Relaxed crystal structures

NaHSeO4 (P21/c), relaxed in r2SCAN:
{"group": "P2_1/c", "cell": {"a": 5.283, "b": 7.897, "c": 9.339, "beta": 111.81}, "sites": [["Na", "4e", -0.0027, 0.002, 0.2954], ["H", "4e", 0.3732, 0.0367, 0.1316], ["Se", "4e", 0.4153, 0.7252, 0.5619], ["O", "4e", 0.2298, 0.6084, 0.0485], ["O", "4e", 0.2682, 0.2455, 0.8232], ["O", "4e", 0.2714, 0.5677, 0.6392], ["O", "4e", 0.381, 0.6553, 0.3907]]}

Na2(NO3)I (P2/c), relaxed in r2SCAN:
{"group": "P2/c", "cell": {"a": 6.911, "b": 4.824, "c": 8.62, "beta": 114.91}, "sites": [["Na", "2a", 0, 0, 0], ["Na", "2b", 0.5, 0.5, 0], ["N", "2e", 0, 0.5197, 0.25], ["O", "2e", 0, 0.7788, 0.25], ["O", "4g", 0.1154, 0.3907, 0.3835], ["I", "2f", 0.5, 0.014, 0.25]]}

Na2S2O3 (Pnma), relaxed in r2SCAN:
{"group": "Pnma", "cell": {"a": 10.802, "b": 7.481, "c": 5.715}, "sites": [["Na", "4a", 0, 0, 0], ["Na", "4c", 0.3165, 0.25, -0.0202], ["S", "4c", 0.1066, 0.25, 0.3436], ["S", "4c", 0.0955, 0.25, 0.6926], ["O", "4c", 0.4778, 0.25, 0.2516], ["O", "8d", 0.1714, 0.0879, 0.2612]]}
